Relaxed surfaces of Li2MgMn3O8 (P4332)

Miller indices refer to the conventional cell with roughly a = 8.2 Å. A slab's termination, or an adsorbate's site, needn't be the most stable one. Unless it was free, the lattice is the bulk crystal's, which may come from another functional.

A (100) slab (16 Li, 8 Mg, 24 Mn and 64 O atoms, net moment 72 μB), relaxed in r2SCAN:
112
Lattice="8.1634 0 0 0 8.1634 0 0 0 30.5919" pbc="T T F"
Li 7.596 7.311 7.744
O 0.933 3.329 7.932
O 7.417 5.253 8.056
O 1.284 7.012 8.146
O 4.988 7.267 8.075
O 3.24 0.778 8.177
Mg 7.148 3.202 8.189
Mn 1.021 5.044 8.246
O 6.969 0.966 8.348
O 5.132 2.788 8.323
O 3.012 5.211 8.275
Mn 3.137 7.113 8.301
Mn 5.049 0.923 8.352
Li 2 2.095 8.917
Li 6.037 6.024 9.155
Mn 3.091 5.027 10.148
O 1.195 5.117 10.057
O 3.102 6.938 10.101
Mn 7.147 1.026 10.219
O 5.18 1.075 10.156
O 6.941 2.912 10.213
Mn 5.074 3.022 10.183
O 4.977 4.868 10.207
Mg 1.041 7.162 10.202
O 0.825 1.047 10.329
O 3.141 3.129 10.259
O 7.154 7.29 10.385
Li 8.143 4.099 11.199
Li 4.069 8.145 11.304
O 3.077 4.945 12.033
O 7.23 0.948 12.146
O 4.895 3.033 12.094
Mn 0.991 1.071 12.232
O 2.853 1.161 12.231
Mn 3.034 3.058 12.191
O 0.892 7.365 12.24
O 1.106 2.99 12.311
Mg 5.12 5.085 12.25
Mn 7.159 7.185 12.264
O 7.171 5.32 12.38
O 5.266 7.146 12.45
Li 2.085 6.141 13.227
Li 6.116 2.065 13.279
O 1.019 1.239 14.129
O 2.93 3.067 14.061
Mn 1.037 3.105 14.232
O 7.091 7.075 14.193
Mg 3.073 1.018 14.28
O 7.304 3.284 14.264
O 0.969 5.031 14.349
O 5.343 5.248 14.293
Mn 7.209 5.151 14.276
Mn 5.167 7.143 14.319
O 3.3 7.128 14.42
O 5.128 0.874 14.491
Li 0.04 0.027 15.321
Li 4.122 4.055 15.271
O 1.046 3.208 16.101
O 7.382 5.117 16.172
O 5.051 7.214 16.243
O 3.222 0.798 16.327
Mg 7.155 3.064 16.312
Mn 1.085 5.102 16.273
O 1.261 6.997 16.299
Mn 3.127 7.095 16.316
Mn 5.119 0.976 16.36
O 3.01 5.17 16.399
O 7.012 1.015 16.531
O 5.101 2.843 16.463
Li 2.034 2.017 17.313
Li 6.166 6.104 17.365
O 1.184 5.099 18.142
O 3.089 6.925 18.211
O 5.187 1.092 18.281
Mn 3.078 5.06 18.327
Mg 1.038 7.16 18.342
Mn 7.116 1.023 18.401
O 6.935 2.921 18.361
Mn 5.072 3.01 18.359
O 3.148 3.134 18.446
O 4.973 4.88 18.352
O 0.813 1.049 18.498
O 7.159 7.3 18.559
Li 8.151 4.1 19.288
Li 4.061 8.146 19.392
O 3.073 4.955 20.207
O 7.222 0.952 20.332
O 4.906 3.035 20.262
Mn 0.992 1.06 20.409
O 2.859 1.169 20.378
O 1.098 3.007 20.435
Mn 3.066 3.056 20.372
Mg 5.123 5.083 20.39
Mn 7.172 7.218 20.444
O 0.895 7.377 20.385
O 7.183 5.307 20.491
O 5.277 7.128 20.535
Li 1.956 6.221 21.437
Li 6.082 1.986 21.675
O 2.887 3.115 22.244
Mn 0.967 3.159 22.24
O 1.05 1.294 22.269
Mn 7.219 5.132 22.291
O 7.094 7.034 22.317
Mn 5.103 7.201 22.346
Mg 3.067 0.879 22.403
O 7.322 3.303 22.415
O 5.365 5.233 22.446
O 0.906 4.978 22.517
O 3.335 6.992 22.536
O 5.014 0.752 22.66
Li 3.515 4.934 22.848

A (100) slab (16 Li, 8 Mg, 24 Mn and 64 O atoms, net moment 72 μB), relaxed in r2SCAN with the first 51 atoms held:
112
Lattice="8.1634 0 0 0 8.1634 0 0 0 29.8729" pbc="T T F"
Mn 3.061 5.057 11.416
Mn 7.098 1.02 11.506
O 6.924 2.916 11.472
Mn 5.057 3.016 11.461
O 3.132 3.132 11.532
O 4.957 4.883 11.45
Mg 1.02 7.143 11.461
O 0.801 1.031 11.606
O 7.132 7.288 11.68
Li 8.136 4.109 12.454
Li 4.054 8.136 12.509
O 3.051 4.957 13.283
O 7.214 0.949 13.43
O 4.883 3.051 13.356
Mn 0.975 1.066 13.502
O 2.842 1.166 13.491
Mn 3.016 3.061 13.456
Mg 5.102 5.102 13.502
Mn 7.143 7.188 13.547
O 0.875 7.362 13.512
O 1.092 2.99 13.573
O 7.154 5.321 13.647
O 5.248 7.154 13.721
Li 6.095 2.068 14.55
Li 2.068 6.15 14.495
O 2.916 3.072 15.323
O 1.01 1.24 15.397
Mg 3.061 1.02 15.543
Mn 1.02 3.107 15.497
O 7.288 3.28 15.532
Mn 7.188 5.147 15.543
O 7.072 7.072 15.471
O 0.949 5.031 15.614
O 5.321 5.248 15.553
Mn 5.147 7.143 15.588
O 3.28 7.132 15.688
O 5.113 0.875 15.762
Li 4.109 4.054 16.535
Li 0.027 0.027 16.59
O 1.031 3.207 17.364
O 7.362 5.113 17.438
Mn 1.066 5.102 17.538
O 5.031 7.214 17.512
O 3.207 0.801 17.594
Mn 5.102 0.975 17.629
Mg 7.143 3.061 17.583
O 1.24 6.998 17.573
Mn 3.107 7.098 17.583
O 5.091 2.842 17.729
O 2.99 5.173 17.655
O 6.998 1.01 17.802
O 2.696 3.068 7.068
O 7.488 3.327 7.243
O 7.036 6.988 7.326
Mg 3.045 1.019 7.416
O 5.39 5.245 7.391
O 1.028 1.25 7.463
Mn 1.073 2.935 7.543
O 0.956 5.066 7.534
Mn 7.233 5.182 7.502
O 3.343 7.14 7.548
O 5.106 0.816 7.612
Mn 5.215 7.073 7.579
Li 4.032 4.103 8.142
Li 8.138 8.133 8.359
O 1.028 3.188 9.295
O 7.352 5.073 9.307
O 3.212 0.803 9.447
Mg 7.109 3.024 9.392
Mn 1.098 5.127 9.371
O 1.236 7.002 9.422
Mn 3.092 7.101 9.403
O 5.045 7.188 9.387
Mn 5.101 0.993 9.451
O 5.078 2.844 9.541
O 2.99 5.168 9.483
O 6.995 1.005 9.639
Li 2.037 1.968 10.462
Li 6.152 6.076 10.519
O 1.174 5.099 11.261
O 3.078 6.92 11.315
O 5.176 1.097 11.391
Li 2.057 2.051 18.531
Li 6.147 6.083 18.61
O 1.161 5.08 19.428
O 3.062 6.921 19.467
O 5.179 1.09 19.596
O 6.929 2.916 19.616
Mn 5.037 3.039 19.633
O 3.165 3.158 19.573
O 4.963 4.902 19.619
Mn 3.06 5.039 19.59
Mg 1.04 7.141 19.606
O 0.836 1.048 19.736
Mn 7.092 1.054 19.658
O 7.164 7.31 19.762
Li 8.059 3.963 20.702
Li 3.952 7.974 20.739
Mn 1.043 1.102 21.544
O 4.896 3.072 21.549
O 3.033 4.958 21.486
O 7.245 0.969 21.573
Mg 5.186 5.18 21.625
Mn 7.114 7.146 21.563
Mn 2.979 3.034 21.661
O 0.878 7.373 21.67
O 2.848 1.146 21.754
O 7.231 5.389 21.786
O 1.113 2.907 21.852
O 5.355 7.208 21.888
Li 5.412 1.244 22.041
Li 1.233 5.554 22.063

A (210) slab (24 Li, 12 Mg, 36 Mn and 96 O atoms, net moment 108 μB), relaxed in r2SCAN:
168
Lattice="8.1634 0 0 0 18.2539 0 0 0 25.663" pbc="T T F"
O 7.541 16.009 7.222
O 6.712 9.442 7.483
Li 3.801 13.729 7.753
O 1.08 14.042 7.772
O 4.7 4.453 7.852
Mn 5.144 9.339 7.926
O 3.154 9.467 7.9
O 5.546 14.286 7.942
Mn 7.38 14.352 7.938
O 0.918 5.034 8.025
O 7.387 0.515 8.097
Mg 2.748 4.47 8.058
Mg 1.406 1.078 8.275
Li 5.816 5.987 8.377
O 2.959 2.506 8.48
O 7.471 12.555 8.582
Li 1.829 15.595 8.553
O 1.118 7.656 8.682
O 4.82 7.728 8.651
O 3.043 12.31 8.723
Mn 1.066 12.497 8.745
Mn 7.32 17.041 8.696
Mn 4.875 3.008 8.818
Mn 2.861 7.808 8.841
O 5.45 16.795 8.84
O 6.752 2.975 8.86
Li 8.107 9.157 8.928
O 1.116 17.294 8.931
O 2.846 6.068 9.441
O 4.972 10.359 9.407
O 1.185 10.729 9.417
Mn 0.919 5.949 9.498
Mn 3.059 10.534 9.464
O 3.392 14.951 9.538
O 7.243 15.189 9.54
Mn 5.29 15.143 9.568
Li 4.294 18.04 9.553
Mn 7.064 1.382 9.742
O 5.161 1.35 9.81
O 7.179 6.009 9.785
Li 6.205 11.839 9.914
O 0.767 1.418 10.046
Li 2.013 2.803 10.3
O 3.027 8.829 10.335
O 1.309 13.225 10.381
Mn 3.222 13.225 10.449
O 4.913 3.796 10.463
Mg 7.096 4.109 10.527
O 5.107 13.378 10.517
O 7.294 17.857 10.492
O 0.983 4.358 10.604
Mg 5.065 8.61 10.582
O 7.108 8.619 10.733
Mn 1.01 17.903 10.701
O 2.89 17.92 10.787
Li 4.01 5.505 10.984
O 3.109 11.471 11.111
Li 0.096 14.632 11.088
O 6.863 2.258 11.429
O 0.884 6.738 11.411
Mg 1.047 11.36 11.368
O 5.162 15.779 11.394
Mn 5.028 2.23 11.533
Mn 7.147 6.845 11.457
Mg 3.115 15.998 11.451
O 5.265 6.87 11.591
O 7.15 11.284 11.56
O 1.068 16.216 11.61
O 3.115 2.205 11.692
Li 1.992 8.197 11.953
Li 6.176 17.35 12
O 3.261 14.069 12.097
Mn 1.023 5.082 12.329
O 7.312 5.154 12.304
Mn 7.108 9.549 12.339
Mn 5.169 14.136 12.284
O 4.91 0.566 12.441
O 5.226 9.39 12.446
O 7.043 14 12.401
O 1.12 0.336 12.488
Mn 3.042 0.491 12.5
O 2.956 4.972 12.513
O 0.854 9.662 12.495
Li 4.065 10.899 12.777
Li 8.147 1.879 12.886
O 4.936 3.116 13.168
O 1.144 3.387 13.217
O 7.038 7.805 13.15
O 0.829 12.212 13.222
Mn 7.123 12.286 13.163
O 5.201 12.442 13.175
Mn 3.027 3.229 13.324
Mn 5.105 7.696 13.334
O 2.961 17.032 13.262
O 3.23 7.624 13.359
Mn 1.087 16.896 13.379
O 7.343 16.963 13.566
Li 6.074 4.581 13.71
Li 2.095 13.681 13.662
O 7.197 10.573 13.971
O 3.069 1.494 14.103
O 1.184 5.907 14.072
Mn 0.946 10.548 14.13
O 5.15 14.815 14.053
Mn 3.065 5.933 14.206
O 2.781 10.52 14.234
Mg 7.197 15.034 14.212
Mg 5.128 1.418 14.295
O 4.966 6.039 14.252
O 1.081 15.253 14.269
O 7.191 1.307 14.552
Li 4.178 16.399 14.575
Li 8.092 7.273 14.679
O 3.026 4.158 14.93
O 6.972 13.112 14.876
Mn 5.091 13.129 14.962
Mg 0.983 4.168 15.081
O 5.064 8.419 15.059
Mg 3.014 8.669 15.136
O 1.025 17.654 15.146
O 0.831 8.982 15.2
O 3.212 13.175 15.171
Mn 7.303 17.806 15.214
O 7.109 3.948 15.328
O 5.391 17.807 15.282
Li 6.095 9.974 15.363
O 4.849 11.359 15.617
Li 2.123 0.939 15.749
O 3.098 6.769 15.878
O 1.079 11.427 15.853
Mn 2.982 11.396 15.921
Li 0.213 12.992 16.11
O 3.161 15.843 16.123
Mn 1.209 15.889 16.095
O 7.474 16.08 16.125
O 5.267 2.049 16.246
Mn 7.141 2.244 16.199
O 6.928 6.71 16.222
Mn 5.001 6.829 16.165
O 0.89 2.418 16.256
Li 4.026 3.62 16.735
O 5.198 13.738 16.732
Mn 6.942 4.97 16.822
Mn 0.793 9.77 16.845
O 2.671 9.802 16.803
O 1.368 14.237 16.823
Mn 5.148 0.281 16.918
O 7.125 0.468 16.94
O 0.739 5.05 17.012
O 5.2 5.121 16.981
Mn 3.239 13.991 16.967
O 3.389 0.223 17.081
Li 5.91 15.437 17.11
O 7.041 10.271 17.183
Li 1.735 6.791 17.286
Mg 5.487 11.7 17.388
O 4.999 7.744 17.638
Mg 6.83 8.308 17.605
O 3.305 12.263 17.566
Mn 1.063 3.438 17.737
O 1.464 16.746 17.721
Mn 3.298 16.68 17.725
O 7.235 3.311 17.763
O 0.618 8.325 17.811
O 5.161 16.99 17.891
Li 7.882 17.302 17.91
O 2.631 3.335 18.18
O 3.459 15.023 18.441
